Relaxed structures: amorphous Si53.5Al40.5Ti6 oxide

A learned potential made each cell by melting and quenching, and set its density. DFT then relaxed only the atoms.

A cell of the glass (Al12O52Si15Ti2), relaxed in r2SCAN:
81
Lattice="10.431 0 0 0 10.431 0 0 0 10.431" pbc="T T T"
O 2.326 9.469 0.097
Si 2.009 0.621 0.222
O 3.403 3.999 0.232
O 8.981 6.305 0.177
O 4.12 6.538 0.258
O 5.837 0.267 0.891
Si 6.248 1.844 0.888
O 10.13 3.103 1.019
O 0.592 0.576 1.119
Al 9.255 1.45 1.096
O 2.987 1.483 1.165
O 7.607 8.708 1.302
Si 3.609 2.929 1.398
O 7.686 2.147 1.535
O 0.625 5.408 1.503
Al 8.723 7.439 1.551
O 5.141 2.719 1.807
Si 4.318 6.988 1.824
Si 6.289 9.472 1.835
O 5.046 8.43 1.958
O 10.374 8.096 2.092
Al 0.67 3.852 2.289
O 5.382 5.883 2.512
O 2.85 6.994 2.487
Al 0.283 9.84 2.459
O 2.56 3.588 2.648
Al 1.137 6.777 2.551
O 9.226 0.378 2.7
O 8.084 6.334 2.733
O 6.66 10.217 3.257
Si 6.704 6.047 3.457
O 10.089 3.86 3.724
O 1.409 9.908 3.756
Si 8.025 0.397 3.866
O 3.016 1.595 4.046
Si 3.003 3.169 4.286
O 0.709 6.304 4.254
O 7.12 4.638 4.401
O 7.955 1.878 4.49
O 6.264 7.216 4.499
Al 8.58 3.462 4.584
Si 2.329 0.325 4.772
O 4.425 3.721 4.782
O 8.507 9.745 4.959
O 1.871 3.738 5.209
Al 0.464 4.715 5.207
O 3.619 9.93 5.295
Al 1.024 7.28 5.716
Ti 5.833 4.247 5.827
O 2.672 7.607 5.979
O 1.52 0.865 6.056
O 9.449 3.979 6.126
Si 6.189 7.361 6.117
O 10.222 8.325 6.252
Si 8.757 8.959 6.341
Si 3.566 8.83 6.462
O 5.764 5.856 6.581
O 7.667 7.773 6.597
O 0.956 5.754 6.696
O 5.097 8.378 6.728
O 6.553 3.274 7.087
O 8.503 10.013 7.554
Al 1.557 0.643 7.744
Al 9.632 3.456 7.824
O 2.782 9.487 7.775
O 10.064 1.759 7.887
Si 1.479 5.723 8.246
O 3.015 5.314 8.511
Si 9.451 0.378 8.579
O 0.411 9.896 8.566
O 0.406 4.557 8.817
Al 6.641 3.617 8.851
O 1.22 7.131 8.952
O 8.442 3.912 9.088
Al 1.736 8.757 9.068
O 2.028 1.395 9.236
O 5.542 4.892 9.231
O 6.134 2.3 9.795
Si 4.084 5.197 9.769
O 8.861 0.686 10.001
Ti 9.709 4.76 10.405

A cell of the glass (Al12O52Si16Ti), relaxed in r2SCAN:
81
Lattice="10.457 0 0 0 10.457 0 0 0 10.457" pbc="T T T"
O 3.714 4.306 0.398
O 8.801 4.625 0.389
O 4.53 10.083 0.44
O 8.199 2.032 0.497
O 3.17 7.947 0.476
O 6.314 4.044 0.601
O 9.848 10.369 0.701
Si 3.722 0.959 0.953
Si 7.784 3.479 1.022
Al 2.128 4.784 1.185
O 4.854 2.062 1.276
Si 4.924 3.671 1.339
O 0.971 8.603 1.84
O 1.374 3.401 1.903
Si 2.374 7.784 1.91
O 2.14 6.225 2.137
Si 10.208 9.629 2.099
O 2.781 0.872 2.274
O 7.866 3.516 2.61
Al 1.456 1.902 2.706
O 4.731 4.228 2.839
O 8.271 6.407 2.878
O 0.306 0.398 3.124
O 9.116 8.876 3.11
O 3.178 8.432 3.221
Al 8.233 4.824 3.622
Si 8.157 7.704 3.81
O 6.716 8.333 4.234
Al 4.942 4.541 4.535
O 1.003 2.218 4.564
O 9.573 4.24 4.588
O 6.679 5.181 4.709
Si 2.95 8.602 4.798
Al 0.631 0.454 4.882
Si 0.438 3.672 5.236
O 1.639 4.739 5.211
O 4.043 5.817 5.331
O 2.082 9.941 5.336
O 8.486 6.963 5.36
O 2.059 7.398 5.413
O 4.578 3.244 5.642
Al 6.085 8.653 5.822
O 4.276 8.947 5.77
Si 2.545 5.906 5.883
Si 7.343 5.98 6.011
O 9.857 10.349 6.077
O 7.901 1.764 6.344
O 7.21 9.686 6.671
Si 8.351 0.326 6.818
O 0.209 3.212 6.802
O 6.334 7.059 6.911
O 4.027 1.075 7.033
O 7.71 4.768 6.957
Si 4.431 2.614 7.104
Al 3.161 10.077 7.089
Al 7.329 3.1 7.351
O 2.28 5.824 7.525
O 1.584 0.451 7.738
Al 0.197 9.845 7.709
O 5.756 2.853 7.957
O 0.635 8.203 7.975
O 3.129 3.229 8.105
Si 10.018 3.418 8.257
O 9.146 0.193 8.375
O 9.931 5.067 8.526
O 3.44 9.135 8.529
O 8.563 2.87 8.572
O 4.837 5.626 8.615
Si 5.982 6.715 8.628
Al 2.071 1.852 8.753
Ti 0.844 6.597 8.788
Al 3.329 4.855 9.008
O 7.456 6.292 9.187
O 0.4 2.407 9.265
O 5.52 8.013 9.477
Si 8.865 5.751 9.734
O 1.837 5.433 9.923
Si 4.148 8.828 9.939
Al 9.312 1.171 9.998
O 9.931 6.934 9.998
O 2.772 1.36 10.188

A cell of the glass (Al12O52Si15Ti2), relaxed in r2SCAN:
81
Lattice="10.431 0 0 0 10.431 0 0 0 10.431" pbc="T T T"
O 3.203 5.369 0.01
Al 7.895 9.131 0.031
O 5.371 3.132 0.088
O 10.156 3.835 0.327
Al 0.458 8.001 0.285
O 7.813 4.93 0.417
O 9.667 6.622 0.523
O 9.647 9.326 0.464
Al 2.183 0.291 0.569
O 7.133 7.622 0.636
O 0.707 1.283 0.693
Al 9.353 0.698 0.799
Si 9.337 5.111 0.972
O 1.885 7.399 1.115
O 7.586 0.032 1.249
Si 3.184 6.457 1.241
O 4.704 7.093 1.435
Al 0.426 2.744 1.606
Si 6.213 7.312 2.006
O 2.432 10.364 2.22
O 9.338 1.956 2.265
O 9.289 4.924 2.55
O 3.034 5.649 2.622
O 1.395 3.599 2.68
Al 6.549 10.251 2.681
O 6.831 6.009 2.799
O 4.94 0.312 2.971
O 6.464 8.552 2.969
Si 3.407 0.276 3.439
Si 2.06 4.789 3.541
Si 8.061 5.309 3.576
Ti 8.553 2.253 3.912
O 7.505 0.653 4.072
O 3.131 1.745 4.093
O 7.622 3.81 4.074
O 0.906 5.693 4.222
O 2.847 9.702 4.635
O 3.023 4.256 4.725
O 8.788 6.246 4.681
O 0.291 8.164 4.911
O 9.86 2.388 5.078
Si 10.341 6.602 5.086
Si 3.144 2.775 5.311
Al 7.042 0.049 5.683
Ti 1.435 9.381 5.679
O 5.307 0.127 6.018
O 4.513 2.667 6.207
O 0.454 0.378 6.254
O 1.874 2.542 6.281
Si 0.365 1.997 6.408
O 7.928 9.263 6.488
O 0.095 6.266 6.653
Si 5.414 1.506 6.826
O 7.118 1.518 6.817
O 2.15 8.789 7.227
O 5.935 7.965 7.629
O 10.111 2.631 7.689
O 3.946 5.469 7.881
Si 7.286 8.753 7.861
Si 0.267 5.942 8.195
Al 4.935 6.797 8.422
O 5.336 1.564 8.484
O 1.415 4.872 8.502
Al 7.366 1.447 8.69
O 7.499 3.27 8.753
O 9.295 5.312 8.761
Si 2.239 8.37 8.766
Si 2.976 4.765 8.937
O 8.298 7.932 8.873
O 3.232 3.165 8.98
O 0.844 7.337 8.968
O 7.188 10.045 8.966
Al 9.298 3.291 9.073
O 6.264 5.846 9.201
O 3.657 7.793 9.153
Si 4.329 2.228 9.689
Al 7.912 6.441 9.735
O 8.815 1.571 9.776
Al 6.51 4.215 9.828
O 1.678 9.406 9.898
O 3.615 1.022 10.397

A cell of the glass (Al12O54Si16Ti2), relaxed in r2SCAN:
84
Lattice="10.5724 0 0 0 10.5724 0 0 0 10.5724" pbc="T T T"
O 7.265 5.57 0.031
O 3.856 2.082 0.191
Ti 1.615 1.678 0.258
O 10.487 1.739 0.286
Si 8.524 9.628 0.311
Si 6.7 4.094 0.358
Si 6.946 7.075 0.624
O 8.245 8.064 0.73
O 2.874 8.729 0.866
O 5.228 4.135 1.073
Si 1.903 5.291 1.211
O 7.707 3.214 1.289
Si 4.024 3.13 1.446
O 2.486 3.725 1.37
O 8.515 0.183 1.45
O 0.408 5.276 1.836
Al 10.055 0.836 1.895
O 1.385 0.82 1.97
O 2.849 6.278 2.036
O 6.311 6.828 2.055
Al 3.238 7.938 2.364
Si 8.333 3.228 2.8
O 4.315 2.473 2.877
O 9.787 2.351 3.018
O 10.31 9.801 3.02
O 8.712 4.783 3.074
Si 10.141 5.548 3.188
O 9.941 7.134 3.384
O 4.728 8.443 3.397
O 7.782 8.752 3.518
Al 1.469 10.399 3.485
Al 6.375 7.676 3.561
O 2.284 8.831 3.62
Si 9.35 8.621 3.665
O 7.366 2.582 3.882
O 2.008 2.842 4.003
O 3.163 0.486 4.136
Si 3.399 2.121 4.179
O 0.302 4.782 4.443
Al 0.393 2.731 4.532
Al 3.776 9.42 4.527
O 0.621 0.773 4.884
O 6.519 6.768 5.026
Al 7.196 1.587 5.26
O 9.683 8.827 5.319
O 5.722 0.636 5.511
O 4.058 2.581 5.583
O 8.637 0.81 5.831
Ti 10.126 0.035 6.171
Al 0.416 4.985 6.241
O 3.703 9.016 6.173
O 0.114 3.175 6.274
Si 5.116 1.775 6.521
O 10.104 6.442 6.475
Si 6.658 6.659 6.62
O 6.583 2.603 6.676
Si 9.452 7.85 6.703
O 7.888 7.743 7.062
O 7.078 5.245 7.225
O 5.19 7.058 7.256
O 1.582 5.06 7.514
Si 4.421 8.462 7.481
O 10.315 8.985 7.572
O 0.082 0.853 7.838
Al 7.362 3.703 7.908
O 4.555 1.564 7.988
Al 10.481 2.639 8.005
O 5.634 9.433 7.976
O 8.947 3.27 8.35
O 3.299 8.499 8.716
O 3.704 4.149 8.896
Si 2.144 4.48 8.891
Al 0.35 10.034 8.918
O 1.328 3.005 9.127
Al 4.602 2.733 9.254
O 6.345 3.352 9.466
Si 5.959 9.388 9.552
O 1.952 10.537 9.737
O 7.377 10.08 9.811
O 5.972 7.861 10.143
Si 3.224 9.432 10.066
O 1.791 5.457 10.171
O 4.681 10.139 10.245
O 10 9.609 10.255

A cell of the glass (Al12O54Si16Ti2), relaxed in r2SCAN:
84
Lattice="10.5724 0 0 0 10.5724 0 0 0 10.5724" pbc="T T T"
Si 3.213 2.46 0.155
O 8.819 8.142 0.223
Al 4.851 9.296 0.202
O 5.873 0.206 0.328
O 2.514 1.002 0.287
Al 9.575 9.676 0.267
O 0.707 9.689 0.529
O 8.672 0.472 0.896
O 7.78 2.779 0.902
Si 7.104 4.289 1.05
O 7.975 5.635 0.968
O 4.125 5.836 0.995
Al 9.603 2.254 1.05
O 10.304 3.88 1.104
Si 2.055 10.284 1.116
O 3.393 9.317 1.244
Al 7.068 1.09 1.257
Si 8.835 6.974 1.312
O 10.349 6.485 1.532
O 3.843 2.825 1.576
Si 0.291 5.039 2.048
O 1.889 5.161 2.039
Si 3.293 5.848 2.323
O 6.271 4.188 2.388
O 10.32 1.666 2.51
O 6.015 1.49 2.711
O 8.237 7.588 2.677
O 1.827 10.439 2.758
Al 4.985 3.126 2.856
O 3.256 7.274 3.096
O 7.243 9.899 3.33
O 4 4.789 3.415
Ti 3.14 9.072 3.446
Al 0.233 0.415 3.52
O 10.452 4.97 3.639
Si 8.408 8.796 3.722
O 9.811 9.559 3.66
Si 6.061 0.286 3.873
O 4.668 10.013 3.864
O 4.494 2.921 4.824
O 1.974 3.908 4.898
Si 3.525 4.281 4.896
O 2.177 9.058 4.903
Si 0.455 4.508 5.063
O 8.051 8.073 5.123
O 6.412 1.026 5.229
O 0.619 0.865 5.303
O 10.099 3.268 5.542
O 3.811 5.428 5.988
Al 1.27 9.916 6.109
Al 5.413 2.02 6.214
O 0.533 5.673 6.205
Si 0.008 1.994 6.403
O 6.255 6.731 6.505
Si 7.773 7.293 6.49
O 10.365 9.302 6.679
O 8.68 6.007 6.862
Ti 4.606 6.629 7.087
O 9.269 1.38 7.17
O 4.182 8.402 7.184
O 4.883 0.668 7.335
O 5.707 3.275 7.338
O 2.377 10.304 7.363
O 1.058 2.398 7.533
Si 10.172 5.898 7.55
O 8.031 8.403 7.655
Si 3.878 9.941 7.672
Si 9.595 8.749 7.934
O 10.364 7.354 8.323
O 10.408 4.709 8.577
Si 8.897 1.104 8.716
O 4.631 5.625 8.685
Al 5.259 3.883 8.848
O 7.308 1.194 8.925
Al 0.656 3.239 9.036
O 9.457 10.061 9.028
Al 5.559 0.868 9.173
O 4.316 10.011 9.24
O 4.56 2.382 9.644
O 9.877 2.055 9.701
O 2.14 3.378 9.971
O 6.165 4.572 10.259
Al 5.207 6.199 10.329
O 5.625 7.83 10.413

A cell of the glass (Al12O52Si16Ti), relaxed in r2SCAN:
81
Lattice="10.457 0 0 0 10.457 0 0 0 10.457" pbc="T T T"
Al 1.7 4.606 0.115
Al 6.75 9.806 0.316
O 0.163 4.041 0.617
Al 3.207 7.239 0.759
O 7.935 8.715 0.908
Si 9.338 3.145 1.018
O 1.772 6.208 0.973
O 0.12 8.623 1.018
Al 4.638 3.556 1.154
Al 7.45 5.619 1.318
O 2.802 3.746 1.424
O 8.091 4.054 1.439
O 9.274 6.458 1.644
Si 9.194 8.097 1.585
O 6.068 0.007 1.711
O 5.53 4.984 1.805
O 9.642 2.013 2.14
O 4.935 2.267 2.178
O 4.263 7.254 2.177
Al 0.552 6.041 2.34
O 3.575 10.448 2.596
Si 5.019 0.753 2.686
Si 5.245 6.2 2.869
O 6.961 6.584 2.946
Si 2.172 3.519 3
O 0.935 4.529 3.14
O 1.728 1.941 3.38
O 0.928 7.409 3.416
O 8.989 8.298 3.398
Al 10.452 1.417 3.506
O 0.637 10.107 3.57
Al 2.426 0.221 3.823
O 3.308 3.843 4.063
Si 0.129 8.605 4.1
Si 8.063 6.93 4.207
O 5.367 0.819 4.28
O 4.872 5.822 4.379
O 9.141 5.83 4.572
O 9.956 1.648 5.119
Si 4.271 4.521 5.18
O 7.17 7.418 5.426
O 2.783 10.027 5.385
O 5.438 3.497 5.518
Al 5.805 1.839 5.582
O 10.368 8.643 5.683
O 7.49 1.436 5.901
O 4.743 8.273 5.902
Al 9.978 4.997 6.057
Si 8.928 2.153 6.215
O 8.84 3.714 6.432
O 1.023 4.108 6.405
Si 3.297 8.851 6.357
O 3.483 4.939 6.532
O 2.166 7.696 6.481
Si 6.197 8.044 6.587
O 10.258 6.407 7.013
Si 0.592 7.777 6.96
O 6.907 9.37 7.08
O 5.606 1.418 7.44
Si 2.291 4.157 7.379
Al 7.182 0.515 7.542
O 8.982 1.262 7.7
O 2.967 2.644 7.664
O 5.999 7.065 7.896
O 3.568 9.377 7.895
O 0.543 8.5 8.389
Ti 4.343 2.1 8.674
O 2.04 4.688 8.894
Si 9.116 1.025 9.348
O 7.597 0.249 9.413
Si 3.883 9.532 9.447
Si 5.656 7.069 9.48
O 10.429 0.266 9.785
O 4.025 0.633 9.774
O 5.411 8.832 9.849
O 4.815 3.309 9.878
O 4.184 6.604 9.903
Al 0.774 9.176 9.944
O 8.885 2.401 10.093
O 6.834 6.464 10.367
O 2.663 8.833 10.353
